Relaxed structures from a DFT study of interstitial Cu at the Ga core of the 30° Shockley partial in GaAs (F-43m)

They can include metastable forms and reference structures, such as a clean host or a free molecule. Learned potentials proposed many of the starting structures, and made any amorphous part.

The defect in the dipole's cell (As288CuGa288, net moment 1 μB), relaxed in r2SCAN:
577
Lattice="21.4436 -19.6645 0.9696 20.3312 19.6645 -0.8532 0 0 16.0337" pbc="T T T"
As 12.498 9.398 -0.355
Ga 28.724 10.241 -0.283
As 17.194 6.129 -0.185
As 24.151 6.126 -0.152
Ga 19.513 6.94 -0.152
Ga 26.455 6.944 -0.204
As 19.491 9.395 -0.162
As 26.429 9.394 -0.207
Ga 14.833 10.202 -0.229
Ga 21.808 10.211 -0.156
As 14.865 12.664 -0.193
Ga 17.25 3.675 -0.122
Ga 24.213 3.675 -0.099
As 21.814 12.666 -0.118
Ga 17.197 13.483 -0.127
Ga 24.126 13.489 -0.146
As 24.16 15.942 -0.069
Ga 15.159 0.397 0.048
Ga 22.023 0.401 0.042
As 17.27 15.94 -0.031
Ga 19.599 16.778 -0.01
As 12.899 -0.434 0.096
Ga 12.95 -2.888 0.276
Ga 26.834 -2.858 0.255
As 29.29 -6.946 0.406
As 31.631 -3.601 0.396
Ga 10.727 -6.251 0.474
Ga 31.618 -6.085 0.51
As 10.717 -3.846 0.478
As 8.396 -6.993 0.602
Ga 6.129 -2.871 0.733
Ga 33.995 -2.807 0.864
As 6.213 -0.407 0.902
Ga 3.959 0.424 0.969
As 41.224 -0.423 1.105
Ga 38.941 0.417 1.167
As 4.228 2.877 1.209
As 34.156 -0.366 1.289
Ga 6.591 3.671 1.277
As 6.641 6.135 1.373
Ga 34.49 3.765 1.516
As 34.528 6.201 1.54
Ga 8.986 6.919 1.554
Ga 11.328 10.243 1.62
As 11.415 2.795 1.682
As 32.193 3.001 1.682
As 13.687 6.121 1.721
Ga 29.905 7.008 1.674
As 29.891 9.443 1.695
Ga 13.728 3.659 1.792
As 27.622 6.137 1.789
Ga 16.013 6.936 1.805
As 16.003 9.395 1.788
As 22.962 9.39 1.844
Ga 18.328 10.21 1.84
Ga 25.271 10.207 1.806
As 25.266 12.655 1.841
As 9.512 -0.609 1.936
As 18.429 2.855 1.905
As 25.378 2.857 1.908
Ga 20.739 3.67 1.917
Ga 27.672 3.683 1.852
As 20.678 6.123 1.86
Ga 22.989 6.938 1.852
As 18.345 12.667 1.88
Ga 20.666 13.488 1.897
As 23.217 -0.42 2.044
As 30.054 -0.416 1.972
Ga 25.514 0.406 2.008
As 20.721 15.943 1.985
Ga 23.039 16.779 1.962
As 16.268 -0.416 2.098
Ga 11.696 0.365 2.076
Ga 18.564 0.405 2.059
As 18.735 -16.785 2.213
Ga 21.05 -15.957 2.18
As 21.035 -3.686 2.188
Ga 16.393 -2.867 2.209
Ga 23.342 -2.871 2.194
As 21.111 -13.502 2.253
Ga 16.503 -12.662 2.314
Ga 23.432 -12.686 2.264
As 16.503 -10.215 2.334
As 23.451 -10.229 2.291
Ga 18.813 -9.402 2.291
Ga 25.776 -9.42 2.335
As 18.788 -6.952 2.271
As 25.765 -6.961 2.308
Ga 14.15 -6.145 2.346
Ga 21.098 -6.138 2.257
As 14.1 -3.694 2.289
As 28.047 -3.684 2.286
Ga 30.367 -2.832 2.328
Ga 28.087 -6.141 2.381
Ga 32.171 0.665 2.388
As 30.45 -10.266 2.485
Ga 11.876 -9.428 2.463
As 11.859 -6.99 2.489
As 32.794 -6.942 2.544
Ga 9.547 -2.96 2.46
Ga 7.236 -6.189 2.623
As 7.251 -3.753 2.689
Ga 35.135 -6.155 2.76
As 35.19 -3.695 2.842
Ga 37.55 -2.888 2.941
Ga 7.528 0.397 2.893
As 2.842 -0.421 2.974
Ga 0.561 0.42 3.035
As 37.79 -0.435 3.149
Ga 35.512 0.371 3.251
As 7.783 2.835 3.288
As 35.619 2.859 3.461
Ga 10.158 3.58 3.604
As 10.163 6.069 3.594
Ga 33.378 7.001 3.562
Ga 31.08 3.857 3.692
As 31.05 6.269 3.679
Ga 12.49 6.923 3.697
As 12.495 9.401 3.651
Ga 28.736 10.232 3.721
As 14.924 2.845 3.839
As 28.84 2.865 3.84
As 17.189 6.121 3.824
Ga 26.461 6.952 3.799
As 19.491 9.391 3.845
As 26.432 9.401 3.799
Ga 14.826 10.215 3.777
As 14.848 12.68 3.808
As 21.913 2.854 3.93
Ga 17.246 3.665 3.89
Ga 24.213 3.674 3.906
As 24.157 6.126 3.853
Ga 19.509 6.936 3.857
Ga 21.808 10.21 3.853
As 21.818 12.665 3.889
Ga 17.182 13.487 3.884
Ga 24.132 13.488 3.862
As 24.178 15.945 3.94
Ga 22.055 0.404 4.037
Ga 28.906 0.387 3.983
As 17.235 15.943 3.977
Ga 19.567 16.777 3.998
As 19.763 -0.418 4.054
As 26.626 -0.422 4.053
Ga 15.061 0.398 4.084
As 22.189 -16.783 4.177
Ga 17.582 -15.959 4.233
Ga 24.521 -15.956 4.187
As 17.571 -3.69 4.209
As 24.526 -3.693 4.217
Ga 19.869 -2.868 4.18
As 12.749 -0.437 4.178
As 17.643 -13.502 4.299
As 24.588 -13.5 4.271
Ga 19.955 -12.682 4.265
Ga 26.922 -12.691 4.335
As 19.967 -10.226 4.291
Ga 15.349 -9.405 4.349
Ga 22.284 -9.412 4.29
As 15.326 -6.959 4.333
As 22.265 -6.957 4.269
Ga 17.629 -6.139 4.276
Ga 24.583 -6.147 4.295
Ga 12.936 -2.884 4.295
Ga 26.84 -2.866 4.251
As 13.049 -10.232 4.435
As 26.951 -10.227 4.354
As 29.296 -6.938 4.41
As 31.658 -3.589 4.4
Ga 29.285 -9.414 4.461
Ga 10.683 -6.151 4.496
Ga 31.625 -6.073 4.506
As 10.645 -3.691 4.513
As 8.388 -6.991 4.608
Ga 6.165 -2.901 4.736
Ga 34.038 -2.847 4.852
As 6.347 -0.437 4.884
Ga 32.254 0.657 4.869
Ga 4.051 0.417 4.968
As 41.158 -0.423 5.13
Ga 38.875 0.417 5.201
As 4.243 2.876 5.213
As 34.374 -0.431 5.273
Ga 6.595 3.682 5.276
As 6.644 6.142 5.377
Ga 34.512 3.761 5.482
As 34.538 6.197 5.541
As 32.228 2.982 5.636
Ga 8.987 6.924 5.558
Ga 11.327 10.248 5.626
As 11.38 2.78 5.704
As 13.676 6.107 5.731
Ga 29.899 7.017 5.706
As 29.89 9.448 5.715
Ga 13.718 3.64 5.807
Ga 27.663 3.691 5.823
As 27.615 6.144 5.797
Ga 16.006 6.929 5.811
As 15.998 9.389 5.789
Ga 18.325 10.204 5.846
Ga 25.27 10.201 5.815
As 30.24 -0.349 5.946
As 18.438 2.855 5.911
As 25.372 2.859 5.916
Ga 20.745 3.671 5.924
As 20.681 6.123 5.867
Ga 22.992 6.937 5.857
As 22.961 9.388 5.852
As 25.261 12.648 5.853
As 18.344 12.661 5.88
Ga 20.665 13.485 5.9
Ga 18.598 0.406 6.038
Ga 25.478 0.407 6.041
As 20.716 15.941 5.979
Ga 23.033 16.78 5.959
As 16.314 -0.424 6.055
As 23.193 -0.422 6.068
As 18.719 -16.785 6.222
Ga 21.038 -15.955 6.19
As 21.035 -3.688 6.198
Ga 16.411 -2.875 6.206
Ga 23.342 -2.872 6.198
Ga 11.619 0.37 6.237
As 21.105 -13.499 6.263
Ga 16.508 -12.661 6.317
Ga 23.427 -12.679 6.274
As 16.506 -10.215 6.344
As 23.451 -10.222 6.299
Ga 18.815 -9.403 6.3
Ga 25.778 -9.411 6.345
As 18.789 -6.953 6.283
As 25.773 -6.95 6.315
Ga 14.165 -6.161 6.343
Ga 21.099 -6.14 6.267
As 14.122 -3.712 6.277
As 28.068 -3.661 6.284
Ga 30.389 -2.783 6.309
Ga 11.881 -9.445 6.445
As 11.873 -7.013 6.443
Ga 28.099 -6.124 6.382
As 30.45 -10.261 6.491
As 32.789 -6.937 6.55
Ga 7.233 -6.209 6.638
Ga 9.53 -3.012 6.619
As 7.228 -3.773 6.724
Ga 35.129 -6.154 6.777
As 35.175 -3.692 6.876
As 2.846 -0.418 6.939
Ga 37.528 -2.878 6.96
Ga 0.568 0.422 7.006
Ga 7.339 0.426 6.974
As 9.513 -0.619 7.246
As 37.711 -0.419 7.201
Ga 35.427 0.453 7.314
As 7.756 2.849 7.3
As 35.603 2.907 7.477
Ga 10.15 3.593 7.628
As 10.154 6.077 7.603
Ga 33.376 6.995 7.564
Ga 31.074 3.752 7.657
As 31.068 6.196 7.673
Ga 12.487 6.925 7.706
As 12.494 9.402 7.656
Ga 28.724 10.232 7.732
As 14.948 2.848 7.845
As 28.809 2.894 7.834
As 17.196 6.13 7.83
Ga 26.455 6.943 7.81
As 26.428 9.392 7.809
Ga 14.83 10.205 7.782
As 14.859 12.668 7.807
Ga 28.988 0.453 7.897
As 21.913 2.853 7.941
Ga 17.259 3.677 7.894
Ga 24.214 3.675 7.915
As 24.151 6.125 7.864
Ga 19.515 6.94 7.864
As 19.49 9.394 7.854
Ga 21.807 10.208 7.861
As 21.809 12.662 7.898
Ga 17.191 13.482 7.887
Ga 24.12 13.48 7.871
As 24.141 15.933 7.947
As 26.695 -0.407 8.029
As 17.256 15.939 7.968
Ga 19.587 16.777 8.001
As 12.967 -0.46 8.128
As 19.737 -0.417 8.073
Ga 15.213 0.407 8.057
Ga 22.03 0.401 8.056
As 22.19 -16.782 8.178
Ga 17.585 -15.952 8.246
Ga 24.522 -15.955 8.19
As 17.566 -3.689 8.221
As 24.529 -3.685 8.22
Ga 19.866 -2.868 8.189
Ga 26.841 -2.855 8.239
As 17.641 -13.497 8.309
As 24.587 -13.499 8.274
Ga 19.954 -12.68 8.276
Ga 26.923 -12.696 8.343
As 19.97 -10.224 8.301
Ga 22.286 -9.409 8.3
As 15.32 -6.963 8.346
As 22.271 -6.954 8.278
Ga 17.624 -6.141 8.286
Ga 24.59 -6.141 8.301
Ga 12.989 -2.92 8.295
As 13.036 -10.227 8.445
As 26.95 -10.23 8.362
Ga 15.343 -9.411 8.358
As 29.29 -6.939 8.417
As 31.627 -3.59 8.405
Ga 29.282 -9.416 8.467
Ga 10.735 -6.303 8.486
Ga 31.615 -6.074 8.51
As 10.759 -3.896 8.491
As 8.395 -7.003 8.617
Ga 6.107 -2.901 8.748
Ga 33.977 -2.813 8.859
As 6.141 -0.429 8.908
Ga 3.903 0.44 8.996
As 41.209 -0.424 9.125
Ga 38.931 0.417 9.178
As 4.221 2.884 9.228
As 34.163 -0.369 9.27
Ga 6.588 3.678 9.299
As 6.638 6.14 9.392
Ga 34.496 3.761 9.515
As 34.531 6.198 9.553
Ga 8.983 6.924 9.572
Ga 11.328 10.243 9.634
As 11.428 2.806 9.693
As 32.187 3.032 9.674
As 13.69 6.126 9.735
Ga 29.904 7.01 9.684
As 29.893 9.444 9.712
As 9.586 -0.625 9.79
Ga 13.744 3.667 9.809
As 27.621 6.142 9.806
Ga 16.017 6.94 9.82
As 16.003 9.398 9.8
Ga 25.273 10.207 9.823
As 18.436 2.856 9.922
As 25.38 2.86 9.924
Ga 20.744 3.672 9.933
Ga 27.672 3.69 9.859
As 20.681 6.125 9.877
Ga 22.992 6.94 9.869
As 22.964 9.391 9.861
Ga 18.328 10.21 9.856
As 18.344 12.667 9.893
As 25.268 12.656 9.857
Ga 20.665 13.487 9.913
As 30.049 -0.405 9.952
Ga 25.513 0.409 10.021
As 20.712 15.942 9.997
Ga 23.029 16.776 9.98
As 16.299 -0.419 10.108
As 23.218 -0.418 10.063
Ga 11.776 0.388 10.064
Ga 18.587 0.407 10.073
As 18.73 -16.786 10.226
Ga 21.045 -15.954 10.197
As 21.039 -3.686 10.205
Ga 16.413 -2.871 10.225
Ga 23.345 -2.869 10.204
As 21.107 -13.5 10.27
Ga 16.504 -12.663 10.328
Ga 23.429 -12.684 10.283
As 23.45 -10.227 10.309
Ga 18.814 -9.403 10.308
As 18.791 -6.953 10.29
As 25.765 -6.958 10.325
Ga 21.1 -6.138 10.273
As 14.126 -3.71 10.309
As 28.024 -3.681 10.288
Ga 30.329 -2.822 10.309
Ga 32.174 0.682 10.293
As 16.505 -10.216 10.352
Ga 25.774 -9.417 10.354
Ga 14.163 -6.16 10.361
Ga 28.089 -6.139 10.391
Ga 9.566 -3.013 10.427
As 30.448 -10.261 10.499
Ga 11.883 -9.444 10.478
As 11.873 -7.01 10.503
As 32.794 -6.938 10.551
Ga 7.241 -6.194 10.639
As 7.256 -3.753 10.697
Ga 35.142 -6.176 10.773
As 35.212 -3.71 10.817
Ga 7.5 0.402 10.797
Ga 37.571 -2.889 10.954
As 2.816 -0.424 10.996
Ga 0.54 0.422 11.056
As 37.791 -0.435 11.168
Ga 35.515 0.376 11.208
As 7.803 2.822 11.29
As 35.614 2.858 11.474
Ga 10.18 3.586 11.626
As 10.165 6.073 11.605
Ga 33.383 7.002 11.578
Ga 31.075 3.876 11.693
As 31.05 6.283 11.694
Ga 12.494 6.924 11.714
As 12.497 9.402 11.666
Ga 28.737 10.234 11.739
As 17.193 6.126 11.84
Ga 26.462 6.954 11.818
As 26.434 9.403 11.818
Ga 14.83 10.21 11.793
As 14.856 12.676 11.824
As 14.934 2.853 11.855
As 21.915 2.855 11.948
As 28.841 2.875 11.854
Ga 17.253 3.671 11.906
Ga 24.214 3.675 11.923
As 24.159 6.128 11.871
Ga 19.513 6.939 11.874
As 19.493 9.394 11.862
Ga 21.81 10.212 11.869
As 21.821 12.668 11.905
Ga 17.189 13.486 11.902
Ga 24.136 13.491 11.879
Ga 28.91 0.4 11.953
As 17.243 15.944 11.997
As 24.183 15.947 11.95
Ga 19.574 16.777 12.017
As 19.764 -0.416 12.079
As 26.631 -0.414 12.069
Ga 15.09 0.405 12.078
Ga 22.056 0.405 12.058
As 22.184 -16.782 12.194
Ga 17.584 -15.96 12.248
Ga 24.518 -15.955 12.209
As 17.575 -3.688 12.232
As 24.517 -3.693 12.234
Ga 19.873 -2.867 12.199
As 12.791 -0.44 12.15
As 17.641 -13.503 12.316
As 24.586 -13.499 12.289
Ga 19.954 -12.683 12.284
As 19.966 -10.227 12.31
Ga 22.282 -9.412 12.309
As 22.264 -6.957 12.288
Ga 17.63 -6.138 12.295
Ga 24.582 -6.147 12.312
Ga 12.947 -2.89 12.299
Ga 26.824 -2.859 12.252
Ga 26.921 -12.693 12.356
As 26.95 -10.228 12.372
Ga 15.351 -9.404 12.368
As 15.328 -6.959 12.357
As 29.295 -6.938 12.428
As 31.601 -3.618 12.386
As 13.051 -10.231 12.458
Ga 29.285 -9.419 12.479
Ga 10.688 -6.154 12.493
Ga 31.643 -6.134 12.546
As 10.656 -3.694 12.495
As 8.391 -6.988 12.627
Ga 6.172 -2.894 12.75
As 6.382 -0.432 12.849
Ga 32.303 0.814 12.764
Ga 34.201 -2.923 12.873
Ga 4.074 0.413 12.956
As 41.152 -0.422 13.155
Ga 38.869 0.422 13.228
As 4.25 2.871 13.226
As 34.454 -0.412 13.308
Ga 6.607 3.662 13.295
Cu 32.292 -1.515 13.435
As 6.649 6.129 13.389
Ga 34.529 3.771 13.504
As 34.542 6.205 13.561
Ga 8.991 6.917 13.577
Ga 11.331 10.234 13.647
As 11.4 2.799 13.709
As 32.226 3.043 13.666
As 13.684 6.117 13.748
Ga 29.9 7.017 13.729
As 29.89 9.451 13.735
Ga 13.726 3.652 13.825
Ga 27.664 3.689 13.844
As 27.617 6.142 13.817
Ga 16.012 6.935 13.829
As 16.003 9.394 13.808
Ga 25.272 10.206 13.834
As 18.436 2.857 13.93
As 25.372 2.859 13.934
Ga 20.744 3.671 13.942
As 20.681 6.124 13.885
Ga 22.992 6.939 13.875
As 22.963 9.39 13.869
Ga 18.329 10.208 13.863
As 18.349 12.665 13.899
As 25.265 12.654 13.87
Ga 20.671 13.489 13.918
As 30.197 -0.355 13.953
As 20.727 15.944 13.997
Ga 23.047 16.783 13.976
As 16.295 -0.418 14.079
As 23.195 -0.421 14.089
Ga 11.598 0.372 14.144
Ga 18.584 0.406 14.058
Ga 25.481 0.409 14.062
As 18.717 -16.782 14.241
Ga 21.038 -15.956 14.209
As 21.035 -3.686 14.22
Ga 16.4 -2.869 14.222
Ga 23.341 -2.871 14.221
As 21.103 -13.501 14.281
Ga 16.513 -12.656 14.336
Ga 23.425 -12.682 14.293
As 23.448 -10.227 14.317
Ga 18.815 -9.4 14.32
As 25.764 -6.961 14.333
As 18.787 -6.95 14.304
Ga 21.097 -6.138 14.286
As 14.109 -3.7 14.301
As 27.999 -3.691 14.307
As 16.506 -10.21 14.364
Ga 25.773 -9.419 14.364
Ga 28.091 -6.153 14.408
Ga 14.157 -6.15 14.36
Ga 30.297 -2.868 14.362
As 30.451 -10.266 14.509
Ga 11.877 -9.429 14.464
As 11.863 -6.992 14.463
As 32.803 -6.949 14.589
Ga 9.535 -2.965 14.583
Ga 7.235 -6.192 14.657
As 7.24 -3.758 14.737
Ga 35.149 -6.176 14.804
As 35.222 -3.716 14.937
As 2.877 -0.416 14.945
Ga 37.563 -2.875 14.992
Ga 0.591 0.42 15.02
Ga 7.41 0.405 14.954
As 9.579 -0.601 15.053
As 37.705 -0.412 15.227
As 7.768 2.837 15.316
Ga 35.425 0.479 15.406
As 35.606 2.927 15.509
Ga 10.155 3.581 15.641
As 10.159 6.069 15.62
Ga 33.374 7.001 15.587
Ga 31.065 3.744 15.723
As 31.069 6.191 15.696
Ga 12.489 6.922 15.724
As 14.94 2.846 15.863
As 28.806 2.879 15.856
As 26.699 -0.412 16.048
Ga 29 0.436 15.975
As 21.911 2.852 15.959
As 19.725 -0.416 16.094
As 22.197 -16.784 16.194
Ga 24.53 -15.961 16.207
As 17.555 -3.683 16.241
As 24.525 -3.688 16.246
Ga 19.857 -2.866 16.209
Ga 17.592 -15.947 16.269
As 17.643 -13.493 16.329
As 24.591 -13.504 16.29
Ga 19.956 -12.678 16.295
As 19.97 -10.224 16.319
Ga 22.286 -9.41 16.319
As 22.269 -6.955 16.296
Ga 17.616 -6.135 16.305
Ga 24.587 -6.144 16.322
Ga 26.928 -12.704 16.357
As 26.951 -10.238 16.378
Ga 15.338 -9.403 16.377
As 15.31 -6.954 16.366
As 13.03 -10.218 16.464
Ga 29.284 -9.423 16.487
